Relaxed structures from a DFT study of interstitial Zr in ZrSi2 (Cmcm)

They can include metastable forms and reference structures, such as a clean host or a free molecule. Learned potentials proposed many of the starting structures, and made any amorphous part.

A periodic cell (Si64Zr33), relaxed in r2SCAN:
97
Lattice="-7.3756 0 7.3328 -7.3756 0 -7.3328 0 -14.8658 -7.3328" pbc="T T T"
Zr -7.314 -13.265 -13.764
Si -7.246 -11.091 -11.975
Si -9.186 -14.082 -11.921
Si -5.504 -14.074 -11.901
Si -9.127 -11.14 -10.183
Zr -11.07 -13.319 -10.11
Zr -7.36 -13.291 -10.071
Zr -3.671 -13.342 -9.988
Si -5.553 -11.149 -10.027
Si -7.463 -8.139 -10.012
Si -10.762 -11.215 -8.419
Si -9.199 -14.119 -8.26
Si -12.894 -14.439 -8.249
Si -5.549 -14.117 -8.217
Si -1.813 -14.105 -8.212
Si -7.385 -11.15 -8.223
Si -3.688 -11.137 -8.202
Zr -9.286 -8.997 -8.213
Zr -5.56 -8.992 -8.216
Si -7.427 -6.631 -8.214
Zr -11.032 -13.438 -6.441
Zr -7.386 -13.306 -6.395
Zr -3.692 -13.298 -6.394
Si -9.258 -11.192 -6.397
Si -5.55 -11.155 -6.413
Si -1.852 -11.141 -6.385
Si -7.44 -8.191 -6.407
Si -3.694 -8.155 -6.41
Si -11.193 -8.108 -6.4
Zr -5.561 -5.853 -6.402
Zr -9.27 -5.846 -6.405
Si -7.397 -3.731 -6.394
Zr -12.241 -10.599 -6.334
Si -5.545 -14.142 -4.573
Si -7.41 -11.153 -4.598
Si -3.676 -11.137 -4.607
Zr -9.302 -9.035 -4.592
Zr -5.558 -8.956 -4.627
Zr -1.847 -8.984 -4.59
Si -7.427 -6.631 -4.593
Si -3.7 -6.606 -4.589
Si -9.233 -3.714 -4.572
Si -5.547 -3.715 -4.572
Zr -7.388 -1.584 -4.556
Si -9.22 -14.093 -4.549
Si -11.104 -6.61 -4.55
Si -10.95 -11.306 -4.319
Zr -12.976 -8.828 -4.343
Si -5.553 -11.083 -3.007
Si -7.456 -8.148 -2.799
Si -3.673 -8.145 -2.791
Zr -5.567 -5.847 -2.759
Si -9.22 -0.768 -2.755
Zr -7.342 -13.287 -2.717
Si -9.191 -11.152 -2.689
Si -11.052 -8.136 -2.691
Zr -12.948 -5.843 -2.72
Zr -9.234 -5.844 -2.733
Zr -1.87 -5.843 -2.74
Si -11.079 -3.725 -2.747
Si -7.393 -3.713 -2.734
Si -3.708 -3.712 -2.731
Si -5.536 -0.769 -2.735
Zr -5.583 -8.923 -1.132
Si -5.496 -12.174 -0.903
Zr -9.244 -8.962 -0.894
Si -7.392 -6.689 -0.889
Si -11.081 -6.605 -0.89
Si -3.739 -6.629 -0.925
Si -12.923 -3.732 -0.899
Si -9.216 -3.717 -0.907
Si -5.549 -3.705 -0.912
Si -1.873 -3.712 -0.902
Zr -11.051 -1.623 -0.91
Zr -7.383 -1.575 -0.907
Zr -3.692 -1.57 -0.9
Si -7.493 -11.008 -0.807
Si -7.293 -8.289 0.928
Zr -9.231 -5.843 0.926
Zr -5.563 -5.824 0.93
Si -11.07 -3.729 0.94
Si -7.401 -3.706 0.923
Si -3.708 -3.708 0.925
Si -9.231 -0.766 0.932
Si -5.541 -0.798 0.925
Si -1.827 -0.76 0.933
Si -12.905 -0.884 0.991
Si -7.412 -6.664 2.746
Zr -3.678 -1.581 2.745
Si -9.234 -3.716 2.762
Si -5.549 -3.711 2.765
Zr -11.052 -1.589 2.787
Zr -7.397 -1.586 2.753
Si -5.535 -0.924 4.54
Si -7.399 -3.724 4.592
Si -9.205 -0.766 4.604
Zr -7.386 -1.615 6.431

A periodic cell (Si64Zr33), relaxed in r2SCAN:
97
Lattice="-7.3756 0 7.3328 -7.3756 0 -7.3328 0 -14.8658 -7.3328" pbc="T T T"
Zr -7.423 -13.367 -13.746
Si -7.541 -11.25 -12.103
Si -9.283 -14.062 -11.885
Si -5.606 -14.148 -11.864
Zr -11.18 -13.471 -10.053
Zr -3.707 -13.36 -10.053
Zr -7.428 -13.246 -10.054
Si -5.39 -11.234 -10.053
Si -7.583 -10.223 -10.054
Si -7.378 -7.898 -10.054
Si -3.719 -11.174 -8.257
Zr -5.595 -9.037 -8.254
Si -12.942 -14.156 -8.192
Si -1.862 -14.17 -8.243
Si -9.283 -14.063 -8.222
Si -5.606 -14.148 -8.243
Si -7.363 -6.551 -8.159
Zr -9.139 -8.9 -8.082
Si -7.541 -11.25 -8.005
Si -11.201 -11.326 -7.902
Zr -3.741 -13.383 -6.486
Si -1.89 -11.184 -6.481
Zr -7.423 -13.367 -6.361
Si -5.599 -11.199 -6.445
Si -11.088 -8.218 -6.354
Si -3.712 -8.218 -6.42
Zr -9.227 -5.862 -6.356
Zr -5.526 -5.853 -6.368
Si -7.389 -3.73 -6.378
Zr -11.116 -13.383 -6.288
Si -12.975 -11.199 -6.33
Si -9.265 -11.184 -6.293
Si -7.332 -8.159 -6.342
Si -3.827 -11.326 -4.872
Zr -1.763 -8.899 -4.692
Si -5.567 -14.156 -4.582
Si -3.672 -6.669 -4.579
Si -9.238 -14.17 -4.531
Si -11.095 -11.174 -4.517
Si -7.378 -11.188 -4.524
Zr -5.495 -9.061 -4.547
Zr -12.97 -9.037 -4.521
Zr -9.223 -9.03 -4.529
Si -11.086 -6.677 -4.544
Si -7.361 -6.662 -4.527
Si -9.236 -3.732 -4.543
Si -5.546 -3.724 -4.547
Zr -7.414 -1.599 -4.548
Zr -7.397 -13.356 -2.721
Si -9.222 -11.198 -2.721
Si -5.577 -11.236 -2.721
Zr -2.821 -10.685 -2.721
Si -11.086 -8.216 -2.721
Si -7.346 -8.23 -2.721
Si -3.614 -8.144 -2.721
Zr -9.233 -5.881 -2.721
Zr -5.514 -5.874 -2.721
Zr -12.903 -5.839 -2.721
Zr -1.849 -5.829 -2.721
Si -11.068 -3.725 -2.721
Si -7.389 -3.744 -2.721
Si -3.707 -3.727 -2.721
Si -9.247 -0.764 -2.721
Si -5.581 -0.806 -2.721
Si -7.378 -11.188 -0.918
Zr -5.494 -9.061 -0.894
Zr -9.223 -9.029 -0.913
Si -11.086 -6.677 -0.897
Si -7.361 -6.661 -0.914
Si -3.671 -6.669 -0.863
Si -12.917 -3.719 -0.877
Si -9.236 -3.732 -0.898
Si -5.546 -3.724 -0.894
Si -1.861 -3.722 -0.872
Zr -11.088 -1.601 -0.88
Zr -7.414 -1.599 -0.893
Zr -3.715 -1.598 -0.89
Si -7.332 -8.158 0.9
Zr -9.226 -5.862 0.914
Zr -5.526 -5.853 0.927
Si -11.072 -3.725 0.945
Si -7.389 -3.73 0.937
Si -3.696 -3.725 0.946
Si -9.25 -0.802 0.935
Si -5.57 -0.827 0.93
Si -12.946 -0.827 0.961
Si -1.874 -0.802 0.956
Si -7.363 -6.551 2.718
Si -9.236 -3.722 2.763
Si -5.541 -3.719 2.768
Zr -11.091 -1.598 2.781
Zr -7.402 -1.604 2.771
Zr -3.712 -1.601 2.772
Si -7.376 -3.715 4.612
Si -9.242 -0.845 4.612
Si -5.551 -0.807 4.612
Zr -7.402 -1.604 6.453

A periodic cell (Si64Zr33), relaxed in r2SCAN:
97
Lattice="-7.3756 0 7.3328 -7.3756 0 -7.3328 0 -14.8658 -7.3328" pbc="T T T"
Zr -7.362 -13.28 -13.703
Si -9.181 -14.102 -11.883
Si -5.517 -14.043 -11.885
Si -7.358 -11.153 -11.867
Zr -3.65 -13.284 -10.055
Zr -11.021 -13.28 -10.016
Zr -7.347 -13.28 -10.036
Si -9.194 -11.162 -10.037
Si -5.509 -11.149 -10.027
Si -7.387 -8.203 -10.025
Si -9.165 -14.068 -8.178
Si -5.478 -14.067 -8.221
Si -1.825 -14.127 -8.185
Si -12.887 -14.042 -8.186
Si -11.045 -11.169 -8.196
Si -7.344 -11.149 -8.198
Si -3.668 -11.143 -8.208
Zr -9.206 -9.052 -8.198
Zr -5.525 -9.007 -8.196
Si -7.404 -6.677 -8.176
Zr -11.031 -13.291 -6.365
Zr -7.323 -13.284 -6.368
Zr -3.654 -13.262 -6.366
Si -12.898 -11.167 -6.357
Si -9.196 -11.168 -6.358
Si -5.509 -11.146 -6.372
Si -1.816 -11.143 -6.373
Si -7.39 -8.198 -6.364
Si -3.676 -8.236 -6.371
Zr -5.525 -5.87 -6.358
Zr -9.278 -5.837 -6.395
Si -11.063 -8.322 -6.305
Si -7.365 -3.712 -6.348
Si -9.165 -14.069 -4.557
Zr -5.539 -9.019 -4.552
Si -7.406 -6.653 -4.552
Si -9.347 -3.663 -4.606
Si -5.54 -3.709 -4.57
Zr -7.37 -1.556 -4.553
Si -5.489 -14.048 -4.513
Si -11.046 -11.152 -4.535
Si -7.359 -11.151 -4.535
Si -3.668 -11.148 -4.531
Zr -12.916 -9.027 -4.51
Zr -9.204 -9.021 -4.519
Zr -1.82 -9.023 -4.543
Si -3.672 -6.714 -4.537
Si -11.088 -6.646 -4.532
Zr -10.992 -1.399 -4.306
Si -3.663 -3.655 -2.971
Si -3.682 -8.362 -2.757
Si -7.465 -3.712 -2.813
Si -5.544 -0.717 -2.754
Zr -7.359 -13.281 -2.696
Si -9.199 -11.151 -2.698
Si -5.513 -11.163 -2.711
Si -11.056 -8.207 -2.699
Si -7.373 -8.205 -2.719
Zr -9.233 -5.863 -2.702
Zr -5.522 -5.891 -2.74
Zr -1.875 -5.859 -2.68
Si -11.039 -3.721 -2.657
Zr -12.922 -5.914 -2.619
Si -9.13 -0.711 -2.642
Zr -3.633 -1.495 -1.096
Si -5.83 -3.786 -1.05
Si -7.376 -11.154 -0.87
Zr -5.541 -9.061 -0.874
Zr -9.21 -9.013 -0.871
Si -3.699 -7.011 -0.88
Si -7.393 -6.691 -0.89
Si -3.721 -4.746 -0.866
Si -9.207 -3.722 -0.854
Si -11.043 -6.688 -0.848
Si -12.904 -3.708 -0.833
Si -1.724 -3.579 -0.771
Zr -11.033 -1.564 -0.847
Zr -7.307 -1.569 -0.844
Zr -5.56 -6.01 0.929
Si -7.362 -8.204 0.969
Zr -9.207 -5.878 0.974
Si -7.334 -3.764 0.973
Si -11.043 -3.727 0.956
Zr -4.35 -3.171 1.035
Si -1.925 -0.861 0.965
Si -9.153 -0.763 0.963
Si -12.899 -0.727 0.959
Si -5.399 -0.68 0.969
Zr -11.035 -1.527 2.742
Si -7.372 -6.665 2.82
Si -9.182 -3.725 2.771
Zr -7.291 -1.607 2.777
Si -5.642 -3.877 3.05
Si -9.136 -0.719 4.571
Si -7.402 -3.723 4.68
Si -5.541 -0.707 4.678
Zr -7.349 -1.533 6.475

A periodic cell (Si64Zr33), relaxed in r2SCAN:
97
Lattice="-7.3756 0 7.3328 -7.3756 0 -7.3328 0 -14.8658 -7.3328" pbc="T T T"
Zr -7.391 -13.275 -13.729
Si -9.21 -14.134 -11.889
Si -5.521 -14.06 -11.91
Si -7.368 -11.146 -11.919
Zr -11.033 -13.26 -10.078
Zr -7.354 -13.29 -10.081
Zr -3.66 -13.283 -10.094
Si -5.517 -11.162 -10.101
Si -9.195 -11.149 -10.093
Si -7.392 -8.233 -10.107
Si -3.666 -11.151 -8.27
Si -7.365 -11.149 -8.263
Zr -9.221 -9.023 -8.256
Zr -5.512 -9.024 -8.286
Si -9.194 -14.1 -8.243
Si -5.492 -14.072 -8.25
Si -1.829 -14.104 -8.241
Si -12.906 -13.931 -8.18
Si -11.044 -11.142 -8.245
Si -7.413 -6.724 -8.245
Si -3.661 -8.201 -6.462
Zr -5.498 -5.877 -6.476
Zr -11.03 -13.286 -6.404
Zr -7.359 -13.28 -6.435
Zr -3.649 -13.281 -6.422
Si -12.891 -11.154 -6.417
Si -9.198 -11.151 -6.424
Si -5.507 -11.154 -6.44
Si -1.829 -11.145 -6.434
Si -7.344 -8.268 -6.448
Si -11.044 -8.191 -6.401
Zr -9.208 -5.884 -6.406
Si -7.481 -3.723 -6.31
Si -9.183 -14.1 -4.592
Si -5.511 -13.941 -4.623
Si -11.043 -11.15 -4.597
Si -7.354 -11.135 -4.608
Si -3.665 -11.149 -4.596
Zr -12.906 -9.02 -4.608
Zr -9.184 -9.024 -4.615
Zr -5.489 -9.023 -4.618
Zr -1.844 -9.018 -4.606
Si -7.284 -6.744 -4.646
Si -3.672 -6.671 -4.628
Si -5.506 -3.71 -4.603
Zr -7.358 -1.571 -4.561
Si -11.052 -6.59 -4.53
Si -9.281 -3.768 -4.441
Zr -7.377 -13.243 -2.754
Si -9.21 -11.148 -2.768
Si -5.504 -11.134 -2.761
Si -11.043 -8.296 -2.817
Si -7.31 -8.252 -2.781
Si -3.674 -8.203 -2.775
Zr -13.087 -5.963 -2.797
Zr -9.004 -6.041 -2.822
Zr -5.493 -5.864 -2.776
Zr -1.879 -5.892 -2.773
Si -7.318 -3.725 -2.768
Si -3.683 -3.714 -2.77
Si -5.49 -0.736 -2.758
Si -12.859 -2.669 -2.708
Si -9.2 -0.822 -2.71
Zr -10.976 -4.269 -2.006
Zr -9.2 -9.019 -0.951
Si -11.043 -6.764 -1.024
Si -7.354 -11.138 -0.914
Zr -5.492 -9.025 -0.919
Si -7.314 -6.733 -0.922
Si -3.674 -6.696 -0.924
Si -5.479 -3.724 -0.905
Si -1.868 -3.724 -0.901
Zr -3.67 -1.574 -0.905
Zr -7.266 -1.519 -0.884
Zr -11.107 -1.42 -0.866
Si -8.92 -3.56 -0.806
Si -13.118 -3.681 -0.64
Zr -9.217 -5.829 0.842
Si -7.371 -8.265 0.89
Zr -5.517 -5.917 0.902
Si -11.05 -3.676 0.899
Si -3.652 -3.735 0.926
Si -9.173 -0.786 0.917
Si -1.852 -0.778 0.945
Si -12.931 -0.717 0.931
Si -7.301 -3.717 0.961
Si -5.478 -0.715 0.953
Si -7.432 -6.734 2.688
Si -5.414 -3.877 2.654
Si -9.227 -3.705 2.716
Zr -11.049 -1.555 2.734
Zr -7.324 -1.581 2.792
Zr -3.705 -1.593 2.815
Si -7.605 -3.784 4.571
Si -9.215 -0.75 4.578
Si -5.542 -0.41 4.607
Zr -7.391 -1.548 6.42

A periodic cell (Si64Zr33), relaxed in r2SCAN:
97
Lattice="-7.3756 0 7.3328 -7.3756 0 -7.3328 0 -14.8658 -7.3328" pbc="T T T"
Zr -7.367 -13.294 -13.73
Si -9.215 -14.097 -11.911
Si -5.51 -14.078 -11.922
Si -7.376 -11.155 -11.899
Zr -11.059 -13.267 -10.074
Zr -7.368 -13.284 -10.079
Zr -3.678 -13.278 -10.067
Si -9.214 -11.152 -10.061
Si -5.535 -11.163 -10.065
Si -7.394 -8.212 -10.043
Si -9.223 -14.116 -8.274
Si -5.533 -14.055 -8.243
Si -1.825 -14.096 -8.23
Si -12.897 -14.016 -8.223
Si -7.388 -11.15 -8.238
Si -3.682 -11.162 -8.225
Si -11.053 -11.146 -8.234
Zr -9.223 -9.007 -8.223
Zr -5.547 -9.04 -8.214
Si -7.403 -6.654 -8.198
Si -7.226 -3.719 -6.54
Zr -11.046 -13.28 -6.409
Zr -7.395 -13.276 -6.423
Zr -3.681 -13.291 -6.406
Si -12.9 -11.155 -6.393
Si -5.534 -11.159 -6.398
Si -1.83 -11.166 -6.391
Si -9.217 -11.145 -6.399
Si -3.675 -8.309 -6.373
Si -11.056 -8.207 -6.376
Si -7.375 -8.198 -6.389
Zr -5.471 -5.901 -6.414
Zr -9.232 -5.848 -6.358
Si -8.741 -3.668 -4.741
Si -9.22 -14.066 -4.578
Si -5.551 -13.989 -4.612
Si -11.054 -11.152 -4.563
Si -7.365 -11.145 -4.572
Si -3.684 -11.148 -4.57
Zr -12.912 -9.023 -4.553
Zr -9.202 -9.018 -4.556
Zr -5.523 -9.02 -4.566
Zr -1.84 -9.027 -4.553
Si -7.343 -6.684 -4.555
Si -3.683 -6.712 -4.572
Si -5.485 -3.718 -4.588
Zr -7.272 -1.514 -4.593
Si -11.05 -6.774 -4.484
Zr -10.946 -4.21 -3.797
Si -9.216 -0.805 -2.785
Zr -7.381 -13.258 -2.736
Si -9.214 -11.158 -2.734
Si -5.523 -11.142 -2.729
Si -11.057 -8.365 -2.721
Si -7.342 -8.227 -2.715
Si -3.688 -8.219 -2.719
Zr -13.013 -5.974 -2.713
Zr -5.501 -5.864 -2.718
Zr -1.885 -5.89 -2.721
Si -7.302 -3.723 -2.724
Si -3.684 -3.706 -2.724
Si -5.505 -0.718 -2.737
Zr -9.104 -6.01 -2.63
Si -12.827 -2.95 -2.377
Si -11.394 -4.489 -1.095
Si -9.102 -3.698 -1.03
Si -7.358 -11.152 -0.887
Zr -9.186 -9.054 -0.878
Zr -5.516 -9.016 -0.88
Si -11.057 -6.892 -0.903
Si -7.305 -6.712 -0.858
Si -3.691 -6.67 -0.871
Si -5.504 -3.705 -0.877
Si -1.863 -3.71 -0.871
Zr -11.03 -1.567 -0.949
Zr -7.361 -1.546 -0.932
Zr -3.688 -1.539 -0.905
Zr -9.231 -5.869 0.899
Si -7.459 -3.701 0.854
Si -3.692 -3.653 0.873
Si -12.87 -0.759 0.881
Si -1.822 -0.787 0.933
Si -9.226 -0.738 0.908
Si -5.568 -0.726 0.909
Si -7.363 -8.235 0.952
Zr -5.519 -5.849 0.983
Si -11.063 -3.672 1.07
Si -5.873 -3.675 2.638
Si -9.246 -3.712 2.732
Zr -7.43 -1.522 2.745
Zr -3.77 -1.436 2.71
Si -7.417 -6.697 2.762
Zr -11.054 -1.538 2.758
Si -7.599 -3.764 4.578
Si -9.23 -0.725 4.593
Si -5.55 -0.559 4.572
Zr -7.369 -1.55 6.372

A periodic cell (Si64Zr33), relaxed in r2SCAN:
97
Lattice="-7.3756 0 7.3328 -7.3756 0 -7.3328 0 -14.8658 -7.3328" pbc="T T T"
Zr -7.296 -13.252 -13.748
Si -5.482 -14.073 -11.902
Si -9.176 -14.014 -11.919
Si -7.326 -11.117 -11.917
Zr -11.026 -13.283 -10.084
Zr -7.329 -13.254 -10.084
Zr -3.65 -13.233 -10.084
Si -9.185 -11.134 -10.084
Si -5.495 -11.115 -10.084
Si -7.339 -8.171 -10.084
Si -12.86 -14.295 -8.328
Si -5.482 -14.073 -8.266
Si -11.023 -11.124 -8.257
Si -7.326 -11.117 -8.25
Zr -9.174 -8.987 -8.251
Zr -5.489 -8.979 -8.254
Si -7.334 -6.651 -8.253
Si -9.175 -14.014 -8.249
Si -1.79 -13.908 -8.207
Si -3.645 -11.112 -8.24
Zr -11.044 -13.253 -6.432
Zr -7.296 -13.252 -6.42
Zr -3.669 -13.253 -6.403
Si -12.858 -11.116 -6.417
Si -9.17 -11.126 -6.419
Si -5.483 -11.116 -6.418
Si -1.794 -11.126 -6.416
Si -11.02 -8.2 -6.42
Si -7.325 -8.201 -6.421
Si -3.644 -8.2 -6.415
Zr -9.172 -5.894 -6.391
Zr -5.487 -5.839 -6.419
Si -7.316 -3.701 -6.387
Si -9.165 -13.908 -4.628
Si -11.02 -11.112 -4.595
Si -7.319 -11.117 -4.588
Si -3.647 -11.124 -4.578
Zr -12.864 -8.979 -4.581
Zr -9.171 -8.988 -4.588
Zr -5.48 -8.981 -4.582
Zr -1.798 -8.987 -4.584
Si -11.019 -6.667 -4.584
Si -7.325 -6.671 -4.583
Si -3.638 -6.654 -4.582
Si -9.163 -3.705 -4.577
Si -5.519 -3.689 -4.599
Zr -7.351 -1.537 -4.571
Si -5.484 -14.295 -4.507
Zr -7.306 -13.256 -2.751
Si -9.158 -11.119 -2.751
Si -5.472 -11.129 -2.751
Si -11.014 -8.196 -2.751
Si -7.329 -8.202 -2.751
Si -3.631 -8.175 -2.751
Zr -5.511 -5.875 -2.751
Zr -12.829 -5.844 -2.751
Zr -9.172 -5.849 -2.751
Zr -1.805 -5.745 -2.751
Si -3.927 -3.751 -2.751
Si -10.941 -3.672 -2.751
Si -7.348 -3.702 -2.751
Si -1.837 -2.756 -2.751
Si -9.216 -0.693 -2.751
Si -5.5 -0.737 -2.751
Si -7.319 -11.117 -0.913
Zr -9.171 -8.988 -0.914
Zr -5.48 -8.981 -0.92
Si -11.019 -6.667 -0.918
Si -7.326 -6.671 -0.92
Si -3.637 -6.654 -0.92
Si -12.837 -3.661 -0.861
Si -9.163 -3.705 -0.925
Si -5.519 -3.689 -0.903
Zr -7.351 -1.537 -0.931
Zr -3.627 -1.549 -0.946
Zr -0.093 -1.541 -0.817
Si -1.795 -3.772 -0.655
Zr -10.882 -1.528 -0.746
Si -7.325 -8.201 0.919
Zr -9.172 -5.894 0.889
Zr -5.487 -5.839 0.917
Si -11.036 -3.719 0.916
Si -7.316 -3.701 0.885
Si -3.661 -3.719 0.915
Si -5.491 -0.73 0.876
Si -9.164 -0.631 0.934
Si -1.788 -0.63 0.896
Si -12.866 -0.73 0.955
Si -9.171 -3.772 2.486
Zr -7.469 -1.541 2.648
Zr -3.507 -1.528 2.576
Si -5.461 -3.661 2.691
Si -7.334 -6.651 2.751
Zr -11.002 -1.549 2.777
Si -7.092 -3.735 4.582
Zr -5.416 -1.507 4.582
Si -9.15 -0.443 4.582

A periodic cell (Si64Zr33), relaxed in r2SCAN:
97
Lattice="-7.3756 0 7.3328 -7.3756 0 -7.3328 0 -14.8658 -7.3328" pbc="T T T"
Zr -7.341 -13.288 -13.755
Si -9.186 -14.08 -11.912
Si -5.498 -14.053 -11.932
Si -7.367 -11.153 -11.913
Zr -11.049 -13.29 -10.089
Zr -7.353 -13.277 -10.087
Zr -3.673 -13.266 -10.082
Si -9.209 -11.151 -10.073
Si -5.527 -11.161 -10.078
Si -7.389 -8.216 -10.06
Si -12.883 -14.113 -8.293
Si -9.214 -14.113 -8.293
Si -11.049 -11.151 -8.253
Si -5.519 -14.045 -8.247
Si -1.827 -14.045 -8.247
Si -7.381 -11.153 -8.242
Si -3.673 -11.163 -8.23
Zr -5.549 -9.053 -8.222
Zr -9.22 -9.009 -8.229
Si -7.432 -6.704 -8.206
Zr -5.491 -5.849 -6.466
Si -7.309 -3.689 -6.46
Zr -11.049 -13.284 -6.439
Zr -7.38 -13.288 -6.422
Zr -3.673 -13.291 -6.401
Si -12.887 -11.151 -6.41
Si -9.21 -11.151 -6.41
Si -5.526 -11.165 -6.403
Si -1.82 -11.165 -6.403
Si -3.673 -8.323 -6.373
Si -11.048 -8.177 -6.381
Si -7.368 -8.215 -6.39
Zr -9.214 -5.826 -6.355
Si -8.856 -3.583 -4.668
Si -9.223 -14.053 -4.599
Si -5.535 -14.081 -4.579
Si -7.355 -11.153 -4.581
Si -3.673 -11.15 -4.577
Si -11.049 -11.147 -4.581
Zr -12.907 -9.018 -4.569
Zr -9.19 -9.018 -4.569
Zr -5.515 -9.022 -4.566
Zr -1.831 -9.022 -4.567
Si -7.32 -6.677 -4.575
Si -3.673 -6.693 -4.597
Si -5.479 -3.704 -4.597
Zr -7.265 -1.5 -4.613
Si -11.049 -6.742 -4.477
Zr -11.049 -4.179 -3.725
Zr -7.368 -13.277 -2.754
Si -7.25 -3.704 -2.769
Si -9.22 -0.832 -2.792
Si -9.195 -11.16 -2.745
Si -5.513 -11.151 -2.74
Si -11.049 -8.387 -2.747
Si -7.333 -8.216 -2.727
Si -3.673 -8.199 -2.73
Zr -13.026 -5.97 -2.665
Zr -9.071 -5.97 -2.665
Zr -5.481 -5.856 -2.739
Zr -1.865 -5.856 -2.739
Si -3.673 -3.691 -2.734
Si -5.494 -0.701 -2.75
Si -11.049 -4.63 -1.11
Si -13.126 -3.641 -1.048
Si -8.972 -3.641 -1.049
Si -7.341 -11.153 -0.91
Zr -9.173 -9.053 -0.889
Zr -5.502 -9.009 -0.896
Si -11.049 -6.957 -0.919
Si -7.29 -6.704 -0.873
Si -3.673 -6.65 -0.88
Si -5.48 -3.692 -0.893
Si -1.866 -3.692 -0.893
Zr -11.048 -1.64 -0.945
Zr -7.337 -1.52 -0.947
Zr -3.673 -1.523 -0.917
Si -7.354 -8.215 0.943
Zr -9.231 -5.849 0.866
Si -7.414 -3.689 0.873
Si -3.673 -3.653 0.879
Si -12.859 -0.73 0.881
Si -9.239 -0.73 0.882
Si -5.552 -0.732 0.899
Si -1.793 -0.731 0.899
Zr -5.508 -5.826 0.977
Si -11.049 -3.652 1.076
Zr -3.672 -1.415 2.64
Si -9.243 -3.704 2.736
Si -5.866 -3.583 2.664
Zr -7.457 -1.501 2.721
Si -7.401 -6.677 2.757
Zr -11.049 -1.524 2.756
Si -5.501 -0.833 4.541
Si -7.471 -3.704 4.564
Si -9.228 -0.701 4.583
Zr -7.385 -1.52 6.386

A periodic cell (Si64Zr33), relaxed in r2SCAN:
97
Lattice="-7.3756 0 7.3328 -7.3756 0 -7.3328 0 -14.8658 -7.3328" pbc="T T T"
Zr -7.362 -13.296 -13.748
Si -9.204 -14.11 -11.919
Si -5.518 -14.09 -11.921
Si -7.363 -11.155 -11.922
Zr -11.037 -13.28 -10.066
Zr -7.375 -13.28 -10.098
Zr -3.662 -13.28 -10.098
Si -9.206 -11.152 -10.082
Si -5.519 -11.158 -10.091
Si -7.366 -8.245 -10.09
Si -5.518 -13.961 -8.304
Si -7.368 -11.147 -8.259
Si -3.669 -11.147 -8.259
Zr -5.519 -9.036 -8.258
Si -12.894 -14.09 -8.244
Si -9.208 -14.11 -8.245
Si -1.828 -14.11 -8.245
Si -11.05 -11.155 -8.242
Zr -9.209 -9.025 -8.248
Si -7.364 -6.737 -8.242
Zr -11.05 -13.296 -6.416
Zr -7.386 -13.254 -6.416
Zr -3.651 -13.254 -6.416
Si -12.894 -11.16 -6.416
Si -9.222 -11.153 -6.416
Si -5.518 -11.151 -6.416
Si -1.814 -11.153 -6.416
Si -7.353 -8.271 -6.415
Si -3.684 -8.271 -6.415
Si -11.057 -8.208 -6.416
Zr -9.145 -5.949 -6.415
Zr -5.519 -5.918 -6.415
Si -7.317 -3.75 -6.415
Si -9.208 -14.11 -4.586
Si -11.05 -11.155 -4.59
Si -7.368 -11.147 -4.572
Si -3.669 -11.147 -4.572
Zr -12.894 -9.024 -4.585
Zr -9.21 -9.025 -4.583
Zr -5.518 -9.036 -4.574
Zr -1.827 -9.025 -4.583
Si -11.059 -6.679 -4.582
Si -7.363 -6.737 -4.589
Si -3.674 -6.737 -4.589
Si -9.147 -3.747 -4.551
Si -5.519 -3.748 -4.622
Zr -7.35 -1.578 -4.588
Si -5.518 -13.96 -4.527
Si -11.047 -8.245 -2.757
Zr -5.518 -5.96 -2.827
Si -7.387 -3.755 -2.804
Si -3.65 -3.755 -2.804
Zr -7.375 -13.28 -2.733
Si -9.206 -11.152 -2.749
Si -5.518 -11.158 -2.741
Si -7.366 -8.245 -2.741
Si -3.671 -8.245 -2.741
Zr -12.894 -5.96 -2.67
Zr -9.206 -5.913 -2.749
Zr -1.831 -5.913 -2.749
Si -11.025 -3.754 -2.694
Si -9.206 -0.771 -2.749
Si -5.519 -0.74 -2.744
Si -5.518 -3.85 -1.308
Zr -7.408 -1.571 -0.969
Zr -3.629 -1.571 -0.969
Si -7.363 -11.155 -0.909
Zr -9.203 -9.025 -0.916
Zr -5.518 -9.024 -0.913
Si -11.049 -6.737 -0.909
Si -7.354 -6.679 -0.916
Si -3.683 -6.679 -0.916
Si -12.894 -3.748 -0.876
Si -9.265 -3.747 -0.947
Si -1.771 -3.747 -0.947
Zr -11.062 -1.578 -0.911
Si -7.356 -8.207 0.917
Zr -9.268 -5.949 0.917
Zr -5.518 -5.837 0.918
Si -7.771 -3.808 0.918
Si -3.265 -3.807 0.918
Si -11.095 -3.75 0.917
Zr -5.518 -2.894 0.918
Si -12.894 -0.762 0.917
Si -9.206 -0.77 0.917
Si -1.831 -0.77 0.917
Si -5.519 -0.435 0.918
Zr -11.062 -1.578 2.745
Si -7.354 -6.678 2.751
Si -9.265 -3.747 2.782
Zr -7.408 -1.572 2.804
Zr -3.629 -1.571 2.804
Si -5.519 -3.849 3.144
Si -7.387 -3.755 4.639
Si -9.206 -0.772 4.584
Si -5.519 -0.74 4.579
Zr -7.35 -1.578 6.423
